Relaxed surfaces of ScVO4 (Cmcm)

Miller indices refer to the conventional cell with roughly a = 5.7 Å, b = 8.4 Å, c = 6.5 Å. A slab's termination, or an adsorbate's site, needn't be the most stable one. Unless it was free, the lattice is the bulk crystal's, which may come from another functional.

A (112) slab (32 O, 8 Sc and 8 V atoms), relaxed in r2SCAN+U with the first 22 atoms held:
48
Lattice="5.0847 0 0 -1.2713 11.461 0 0 0 24.7165" pbc="T T F"
O 0.936 0.092 10.254
O 2.496 5.631 10.387
O 1.711 2.962 10.593
V 1.298 10.992 10.642
Sc 0 1.853 11.018
Sc 1.907 7.584 11.018
O 3.373 0.744 11.443
V 2.516 4.175 11.394
O 1.317 9.537 11.649
O 4.149 3.614 11.782
O 0.195 6.795 11.905
O 1.711 4.496 12.811
O 2.843 7.676 12.935
O 0.589 1.753 13.068
V -0.609 7.115 13.323
O 3.618 10.546 13.274
Sc 0 3.706 13.699
Sc 1.907 9.437 13.699
V 0.609 0.298 14.074
O 0.195 8.328 14.123
O -0.589 5.66 14.329
O 0.971 11.198 14.462
O -0.056 1.594 6.907
O 3.189 3.925 7.499
V 4.591 3.035 7.785
O 3.537 6.946 7.753
O -0.616 9.669 7.937
O 0.659 4.256 8.036
Sc 5.047 0.073 8.338
Sc 2.149 5.572 8.355
V -0.66 8.088 8.655
O 0.926 7.381 9.054
O 4.356 2.059 9.217
O 2.062 10.799 9.153
O 3.594 8.288 10.1
O 3.397 3.002 14.616
O 2.635 9.232 15.5
O 4.929 0.491 15.564
O 0.981 3.909 15.662
V 2.567 3.202 16.061
Sc -0.243 5.718 16.362
Sc 1.945 11.217 16.379
O 1.247 7.034 16.681
O 2.523 1.622 16.779
V 2.401 8.255 16.931
O 3.454 4.344 16.964
O 3.803 7.366 17.217
O 1.962 9.696 17.81

A (011) slab (32 O, 8 Sc and 8 V atoms), relaxed in r2SCAN+U with the first 16 atoms held:
48
Lattice="5.6849 0 0 0 10.6573 0 0 0 24.9578" pbc="T T F"
V 0 1.404 10.623
Sc 2.842 3.336 11.19
Sc 0 8.664 11.19
V 0 5.267 11.756
O 0 6.859 12.23
O 0 1.461 12.283
O 1.478 4.498 12.351
O 4.207 4.498 12.351
O 1.364 9.495 12.607
O 4.321 9.495 12.607
O 2.842 1.875 12.674
O 2.842 7.134 12.728
V 2.842 8.726 13.202
Sc 0 0 13.768
Sc 2.842 5.329 13.768
V 2.842 1.932 14.334
O 2.842 3.097 7.383
O 2.842 8.092 7.403
O 1.441 5.618 7.579
O 4.244 5.618 7.579
V 2.842 4.747 7.977
Sc 2.842 1.597 8.648
Sc 0 6.548 8.609
O 2.842 10.324 8.815
V 2.842 8.583 8.909
O 2.842 4.608 9.671
O 1.342 7.958 9.68
O 4.343 7.958 9.68
O 1.468 2.177 10.02
O 4.216 2.177 10.02
O 0 5.185 10.099
O 0 10.487 10.142
O 2.842 3.506 14.816
O 1.374 1.158 14.938
O 4.311 1.158 14.938
O 2.842 8.808 14.859
O 1.501 6.035 15.278
O 4.184 6.035 15.278
O 0 9.385 15.287
V 0 5.41 16.048
O 0 3.669 16.143
Sc 0 1.738 16.309
Sc 2.842 7.445 16.349
V 0 9.246 16.981
O 1.402 8.375 17.378
O 4.283 8.375 17.378
O 0 0.239 17.575
O 0 5.901 17.555

A (010) slab (48 O, 12 Sc and 12 V atoms), relaxed in r2SCAN+U:
72
Lattice="5.6849 0 0 0 13.0353 0 0 0 27.5479" pbc="T T F"
O 1.735 5.178 7.531
O 4.059 11.696 7.532
O 4.539 4.689 7.758
O 1.255 11.207 7.758
V 3.086 5.076 8.532
V 2.707 11.592 8.533
Sc 0.443 4.468 8.873
Sc 5.351 10.986 8.873
O 5.659 2.527 9.347
O 0.135 9.045 9.347
O 3.184 6.429 9.548
O 2.498 3.835 9.622
O 3.295 10.349 9.62
O 2.61 12.943 9.551
O 0.261 6.274 9.877
O 5.536 12.793 9.875
V 5.655 1.315 10.489
V 0.136 7.833 10.49
O 4.188 1.546 11.433
O 1.601 8.064 11.438
O 1.428 1.508 11.457
O 4.361 8.024 11.453
Sc 2.815 3.15 11.6
Sc 2.924 6.384 11.562
Sc 2.975 9.667 11.598
Sc 2.861 12.903 11.565
O 4.257 4.714 11.818
O 1.532 11.229 11.821
O 1.499 4.773 11.924
O 4.289 11.296 11.919
V 0.012 4.761 12.878
V 0.088 11.279 12.877
O 2.896 0.173 13.639
O 2.913 6.689 13.636
O 2.875 2.866 13.669
O 2.938 9.382 13.667
O 5.684 6.122 13.829
O 0.102 12.64 13.829
O 0.012 3.429 13.861
O 0.069 9.948 13.86
V 2.88 1.505 14.621
V 2.894 8.021 14.617
O 1.399 1.492 15.584
O 1.401 8.011 15.564
O 4.326 1.481 15.673
O 4.328 7.996 15.684
Sc 0.032 3.128 15.937
Sc 0.016 6.41 15.896
Sc 0.036 9.644 15.936
Sc 0.013 12.925 15.895
O 4.306 4.767 16.035
O 4.307 11.281 16.016
O 1.384 4.805 16.063
O 1.387 11.322 16.068
V 2.85 4.566 17.006
V 2.856 11.081 16.999
O 2.683 3.008 17.611
O 2.685 9.522 17.605
O 0.375 0.572 17.867
O 5.435 3.176 17.948
O 0.382 7.109 17.864
O 5.434 9.712 17.948
O 2.903 12.292 18.143
O 2.891 5.775 18.153
Sc 2.453 1.202 18.61
Sc 2.457 7.724 18.616
V 5.496 1.817 18.96
V 5.5 8.351 18.959
O 4.037 1.439 19.727
O 4.044 7.966 19.727
O 1.165 1.899 19.96
O 1.169 8.432 19.96

A (111) slab (48 O, 12 Sc and 12 V atoms), relaxed in r2SCAN+U:
72
Lattice="8.2664 0 0 -2.3456 9.8951 0 0 0 26.3584" pbc="T T F"
O 3.484 8.716 7.418
O 5.077 3.605 7.533
O 7.703 1.56 8.329
O 2.546 4.222 8.386
Sc 5.111 9.496 8.369
O 5.633 7.429 8.51
O 1.07 9.266 8.585
V 4.137 3.667 8.809
V 2.569 8.552 8.81
O -0.359 4.193 9.249
Sc 1.333 5.321 9.485
O -0.087 6.853 9.533
O 2.685 6.94 9.482
O 4.108 1.985 9.595
V -0.275 2.589 9.669
O -1.489 9.354 9.658
Sc 2.49 0.753 9.779
V -1.561 7.583 9.768
O 3.614 9.568 9.807
O 4.767 4.78 9.979
O 1.305 2.345 10.187
O 7.003 2.228 11.111
Sc 3.996 6.154 11.117
Sc 5.198 1.24 11.165
O 5.896 7.168 11.273
O 2.134 5.1 11.385
O 3.378 0.129 11.483
O 3.148 7.804 12.197
O 4.313 2.723 12.327
O 0.793 0.442 12.434
O -0.427 5.318 12.427
V 1.133 4.879 12.824
V -0.049 9.788 12.893
O 6.13 0.493 12.966
O 4.849 5.392 12.968
Sc 7.744 1.904 13.122
Sc 6.5 6.698 13.236
O 1.129 3.21 13.39
O -0.152 8.109 13.393
V 4.845 3.723 13.534
V 3.681 8.709 13.466
O 6.404 3.284 13.932
O 5.184 8.16 13.924
O 1.664 5.879 14.031
O 2.829 0.798 14.162
O 2.6 8.473 14.875
O 3.843 3.502 14.974
O 0.081 1.434 15.085
Sc 1.981 2.448 15.242
O -1.025 6.374 15.248
Sc 0.779 7.362 15.193
O 4.672 6.257 16.172
O 1.211 3.822 16.379
V 7.538 1.019 16.59
Sc 3.487 7.849 16.58
O 0.018 8.93 16.551
V 6.253 6.013 16.69
O 5.121 9.143 16.7
O 6.064 1.749 16.825
O 1.869 6.617 16.764
O 3.292 1.662 16.876
Sc 4.644 3.281 16.873
O 6.336 4.409 17.109
V 3.408 0.05 17.548
V 1.84 4.935 17.549
O 0.344 1.173 17.849
O 2.562 9.231 17.773
O 3.431 4.38 17.972
O 6.54 7.042 18.029
Sc -1.48 9.001 17.99
O 0.9 4.997 18.826
O 0.147 9.782 18.94

A (112) slab (64 O, 16 Sc and 16 V atoms), relaxed in r2SCAN+U:
96
Lattice="10.1694 0 0 -1.2713 11.461 0 0 0 26.528" pbc="T T F"
O 3.793 9.364 7.945
O 8.88 9.365 7.943
O 3.176 0.137 8.459
O 8.261 0.135 8.459
O 3.54 3.225 8.536
O 8.625 3.227 8.536
O -0.613 5.959 8.822
O 4.472 5.957 8.82
V 3.333 10.782 8.84
V 8.417 10.78 8.84
O 0.64 0.581 8.988
O 5.726 0.583 8.985
Sc 2.204 1.789 9.207
Sc 7.289 1.789 9.205
Sc 3.814 7.834 9.276
Sc 8.898 7.837 9.276
V 4.425 4.343 9.455
V 9.51 4.344 9.456
O 0.934 3.609 9.844
O 6.018 3.609 9.843
O 7.082 7.249 9.908
O 1.998 7.25 9.908
O 3.139 9.913 10.324
O 8.225 9.906 10.322
O 3.593 4.49 10.9
O 8.677 4.49 10.9
O 2.53 1.784 11.232
O 7.614 1.784 11.231
O -0.38 7.895 11.172
O 4.704 7.895 11.17
V 1.254 7.305 11.421
V 6.338 7.304 11.421
Sc 1.854 3.773 11.716
Sc 6.938 3.773 11.716
O 0.423 10.622 11.732
O 5.508 10.622 11.731
Sc 3.772 9.572 12.198
Sc 8.857 9.571 12.198
O 1.305 5.767 12.262
O 6.388 5.767 12.263
V 2.529 0.424 12.406
V 7.614 0.424 12.405
O 2.04 8.369 12.42
O 7.124 8.368 12.419
O 0.192 2.998 12.752
O 5.276 2.998 12.753
O 2.867 11.349 12.89
O 7.952 11.349 12.888
O 2.853 3.989 13.64
O 7.938 3.989 13.638
O 1.715 0.879 13.776
O 6.8 0.879 13.775
V 4.462 3.453 14.123
V 9.547 3.453 14.122
O 3.681 6.97 14.109
O 8.765 6.97 14.108
Sc 1.948 5.767 14.33
Sc 7.033 5.766 14.33
O -0.67 9.571 14.266
O 4.417 9.571 14.265
Sc 0.052 0.104 14.812
Sc 5.138 0.104 14.812
O 0.212 4.716 14.796
O 5.297 4.716 14.797
V -0.619 8.033 15.107
V 4.467 8.034 15.107
O 4.462 2.093 15.297
O 9.546 2.093 15.296
O 1.015 7.444 15.356
O 6.1 7.444 15.358
O 2.128 10.848 15.628
O 7.212 10.848 15.628
O 2.58 5.433 16.206
O 7.666 5.425 16.204
O 3.722 8.089 16.62
O 8.807 8.088 16.62
O 0.973 0.268 16.684
O 6.058 0.268 16.685
V 1.295 10.994 17.072
V 6.379 10.995 17.073
Sc 4.787 2.089 17.323
Sc 9.872 2.088 17.321
Sc 1.907 7.501 17.252
Sc 6.99 7.504 17.252
O 1.266 3.297 17.54
O 6.35 3.295 17.543
V 2.387 4.558 17.688
V 7.472 4.557 17.688
O 1.248 9.38 17.706
O 6.332 9.381 17.708
O 3.451 0.651 17.992
O 8.536 0.652 17.992
O 3.815 3.742 18.069
O 8.9 3.741 18.069
O 1.925 5.974 18.585
O 7.012 5.975 18.583
